Relaxed structures: Pm-3m NdZn(111) on R-3m LiRhO2(0001)

2 cells of NdZn(111) on 6 of LiRhO2(0001), with [10-1] along [10-10]; the film is strained by +1.8% and +1.8% in the plane and −1.3% along its normal. The learned potential PET-MAD placed the film on the substrate, for up to three pairs of terminations. DFT then relaxed up to 6 Å on each side of the interface, with the rest of the substrate held and the rest of the film rigid, and the same atoms of each slab alone.

The interface (24 Li, 12 Nd, 48 O, 24 Rh and 12 Zn atoms), relaxed in r2SCAN+rVV10:
120
Lattice="0 5.2556 0 -9.1029 0 0 0 0 44.8" pbc="T T F"
Li -6.068 3.55 7.174
Li -3.034 3.55 7.174
Li 0 3.55 7.174
O -7.587 2.678 7.947
O -4.553 2.678 7.947
O -1.518 2.678 7.947
O -6.07 5.221 8.017
O -3.035 5.221 8.017
O -0.001 5.221 8.017
Rh -6.07 1.746 9.037
Rh -3.036 1.746 9.037
Rh -0.002 1.746 9.037
Rh -7.587 4.392 9.108
Rh -4.553 4.392 9.108
Rh -1.519 4.392 9.108
O -7.589 0.913 10.141
O -4.554 0.913 10.141
O -1.52 0.913 10.141
O -6.07 3.472 10.173
O -3.035 3.472 10.173
O -0.001 3.472 10.173
Li -7.582 2.633 11.386
Li -4.548 2.633 11.386
Li -1.514 2.633 11.386
Li -9.098 5.253 11.403
Li -6.063 5.253 11.403
Li -3.029 5.253 11.403
O -6.069 1.752 12.621
O -3.034 1.752 12.621
O 0 1.752 12.621
O -7.586 4.38 12.621
O -4.551 4.38 12.621
O -1.517 4.38 12.621
Rh -7.586 0.876 13.706
Rh -4.551 0.876 13.706
Rh -1.517 0.876 13.706
Rh -6.069 3.504 13.706
Rh -3.034 3.504 13.706
Rh 0 3.504 13.706
O -6.069 0 14.791
O -3.034 0 14.791
O 0 0 14.791
O -7.586 2.628 14.791
O -4.551 2.628 14.791
O -1.517 2.628 14.791
Li -6.069 1.752 16.035
Li -3.034 1.752 16.035
Li 0 1.752 16.035
Li -7.586 4.38 16.035
Li -4.551 4.38 16.035
Li -1.517 4.38 16.035
O -7.586 0.876 17.279
O -4.551 0.876 17.279
O -1.517 0.876 17.279
O -6.069 3.504 17.279
O -3.034 3.504 17.279
O 0 3.504 17.279
Rh -6.069 0 18.364
Rh -3.034 0 18.364
Rh 0 0 18.364
Rh -7.586 2.628 18.364
Rh -4.551 2.628 18.364
Rh -1.517 2.628 18.364
O -6.069 1.752 19.449
O -3.034 1.752 19.449
O 0 1.752 19.449
O -7.586 4.38 19.449
O -4.551 4.38 19.449
O -1.517 4.38 19.449
Li -7.594 0.893 20.67
Li -4.542 0.878 20.674
Li -1.519 0.865 20.679
Li -9.095 3.509 20.681
Li -6.073 3.495 20.675
Li -3.041 3.503 20.686
O -7.588 2.639 21.91
O -4.54 2.628 21.947
O -3.03 5.237 21.95
O -6.048 5.255 21.937
O -0.015 5.251 21.947
O -1.535 2.629 21.959
Rh -6.071 1.747 23.002
Rh -3.03 1.734 23.041
Rh -0.003 1.758 23.009
Rh -7.578 4.385 23.002
Rh -4.546 4.385 23.036
Rh -1.531 4.374 23.047
O -4.591 0.885 24.136
O -1.482 0.9 24.148
O -3.044 3.464 24.145
O -7.558 0.868 24.161
O -6.078 3.517 24.162
O -0.008 3.494 24.169
Li -9.079 0.004 25.04
Li -4.571 2.617 25.011
Li -7.596 2.626 25.092
Nd -1.625 2.614 25.978
Nd -5.93 5.253 26.047
Zn -9.023 5.243 27.544
Zn -4.532 2.62 27.55
Nd -7.601 2.619 28.47
Nd -2.987 5.246 28.48
Zn -1.526 2.62 29.314
Zn -6.063 5.247 29.333
Nd -4.533 2.62 30.628
Nd -9.083 5.249 30.639
Zn -7.565 2.62 31.511
Zn -3.013 5.248 31.511
Nd -1.496 2.62 32.551
Nd -6.048 5.248 32.551
Zn -4.527 2.621 33.745
Zn -9.079 5.249 33.745
Nd -7.563 2.616 34.629
Nd -3.012 5.244 34.629
Zn -1.493 2.611 35.928
Zn -6.045 5.239 35.928
Nd -4.529 2.608 37.005
Nd -9.08 5.236 37.005
Zn -7.564 2.609 37.535
Zn -3.013 5.236 37.535

The strained slab of Pm-3m NdZn(111) alone (12 Nd and 12 Zn atoms), relaxed in r2SCAN+rVV10:
24
Lattice="0 5.2556 0 -9.1029 0 0 0 0 25.6" pbc="T T F"
Nd -1.503 2.619 7.352
Nd -6.022 5.247 7.36
Zn -4.509 2.62 8.223
Zn -9.057 5.247 8.21
Nd -7.567 2.618 9.354
Nd -3.009 5.247 9.357
Zn -1.508 2.62 10.352
Zn -6.06 5.246 10.353
Nd -4.534 2.619 11.414
Nd -9.083 5.247 11.419
Zn -7.573 2.619 12.408
Zn -3.021 5.247 12.408
Nd -1.504 2.619 13.448
Nd -6.055 5.247 13.448
Zn -4.535 2.62 14.642
Zn -9.087 5.247 14.642
Nd -7.571 2.615 15.526
Nd -3.02 5.242 15.526
Zn -1.501 2.61 16.825
Zn -6.053 5.238 16.825
Nd -4.537 2.607 17.902
Nd -9.088 5.235 17.902
Zn -7.572 2.607 18.433
Zn -3.021 5.235 18.433

The interface (24 Li, 12 Nd, 48 O, 24 Rh and 12 Zn atoms), relaxed in r2SCAN+rVV10:
120
Lattice="0 5.2556 0 -9.1029 0 0 0 0 43.2" pbc="T T F"
Li -6.068 3.55 6.57
Li -3.034 3.55 6.57
Li 0 3.55 6.57
O -7.587 2.678 7.343
O -4.553 2.678 7.343
O -1.518 2.678 7.343
O -6.07 5.221 7.414
O -3.035 5.221 7.414
O -0.001 5.221 7.414
Rh -6.07 1.746 8.433
Rh -3.036 1.746 8.433
Rh -0.002 1.746 8.433
Rh -7.587 4.392 8.504
Rh -4.553 4.392 8.504
Rh -1.519 4.392 8.504
O -7.589 0.913 9.537
O -4.554 0.913 9.537
O -1.52 0.913 9.537
O -6.07 3.472 9.569
O -3.035 3.472 9.569
O -0.001 3.472 9.569
Li -7.582 2.633 10.782
Li -4.548 2.633 10.782
Li -1.514 2.633 10.782
Li -9.098 5.253 10.8
Li -6.063 5.253 10.8
Li -3.029 5.253 10.8
O -6.069 1.752 12.018
O -3.034 1.752 12.018
O 0 1.752 12.018
O -7.586 4.38 12.018
O -4.551 4.38 12.018
O -1.517 4.38 12.018
Rh -7.586 0.876 13.102
Rh -4.551 0.876 13.102
Rh -1.517 0.876 13.102
Rh -6.069 3.504 13.102
Rh -3.034 3.504 13.102
Rh 0 3.504 13.102
O -6.069 0 14.188
O -3.034 0 14.188
O 0 0 14.188
O -7.586 2.628 14.188
O -4.551 2.628 14.188
O -1.517 2.628 14.188
Li -6.069 1.752 15.431
Li -3.034 1.752 15.431
Li 0 1.752 15.431
Li -7.586 4.38 15.431
Li -4.551 4.38 15.431
Li -1.517 4.38 15.431
O -7.586 0.876 16.675
O -4.551 0.876 16.675
O -1.517 0.876 16.675
O -6.069 3.504 16.675
O -3.034 3.504 16.675
O 0 3.504 16.675
Rh -6.069 0 17.76
Rh -3.034 0 17.76
Rh 0 0 17.76
Rh -7.586 2.628 17.76
Rh -4.551 2.628 17.76
Rh -1.517 2.628 17.76
O -6.069 1.752 18.845
O -3.034 1.752 18.845
O 0 1.752 18.845
O -7.586 4.38 18.845
O -4.551 4.38 18.845
O -1.517 4.38 18.845
Li -7.595 0.876 20.097
Li -4.574 0.891 20.069
Li -1.509 0.892 20.07
Li -9.099 3.504 20.095
Li -6.09 3.51 20.095
Li -3.046 3.54 20.068
O -4.602 2.674 21.327
O -1.499 2.671 21.335
O -3.056 5.228 21.302
O -6.1 0.045 21.37
O -0.002 0.054 21.379
O -7.609 2.702 21.384
Rh -6.095 1.793 22.447
Rh -3.055 1.762 22.354
Rh -4.568 4.41 22.421
Rh -1.538 4.413 22.421
Rh -0.009 1.798 22.459
Rh -7.604 4.437 22.48
O -3.053 3.472 23.446
O -4.564 0.929 23.5
O -1.554 0.937 23.502
O -7.592 0.919 23.621
O -6.071 3.538 23.611
O -0.039 3.556 23.624
Li -4.358 2.574 24.52
Li -1.763 2.585 24.527
Li -7.627 2.631 24.628
Nd -5.661 5.202 25.409
Nd -0.524 5.215 25.423
Zn -3.129 3.706 26.705
Zn -7.676 1.625 27.035
Zn -5.364 2.636 27.097
Zn -0.83 2.66 27.112
Nd -3.089 1.024 28.185
Nd -7.651 4.25 28.36
Zn -6.097 1.46 29.259
Zn -1.607 3.83 29.252
Nd -0.064 1.332 30.268
Nd -4.615 3.959 30.268
Zn -3.098 1.332 31.308
Zn -7.649 3.959 31.308
Nd -6.14 1.328 32.406
Nd -1.588 3.956 32.406
Zn -0.064 1.331 33.493
Zn -4.616 3.959 33.493
Nd -3.093 1.328 34.508
Nd -7.644 3.956 34.508
Zn -6.126 1.324 35.634
Zn -1.575 3.951 35.634
Nd -0.057 1.317 36.527
Nd -4.609 3.945 36.527

The strained slab of Pm-3m NdZn(111) alone (12 Nd and 12 Zn atoms), relaxed in r2SCAN+rVV10:
24
Lattice="0 5.2556 0 -9.1029 0 0 0 0 25.6" pbc="T T F"
Zn -3.312 1.612 7.232
Zn -7.863 4.205 7.232
Nd -6.342 1.581 8.023
Nd -1.79 4.235 8.023
Zn -0.283 1.606 8.926
Zn -4.834 4.21 8.925
Nd -3.318 1.591 10.135
Nd -7.869 4.225 10.135
Zn -6.366 1.596 11.103
Zn -1.814 4.219 11.103
Nd -0.296 1.594 12.162
Nd -4.848 4.222 12.162
Zn -3.331 1.594 13.202
Zn -7.882 4.222 13.202
Nd -6.372 1.59 14.299
Nd -1.821 4.218 14.299
Zn -0.297 1.593 15.387
Zn -4.848 4.221 15.387
Nd -3.325 1.591 16.402
Nd -7.877 4.218 16.402
Zn -6.359 1.586 17.528
Zn -1.807 4.214 17.528
Nd -0.29 1.579 18.42
Nd -4.841 4.207 18.42
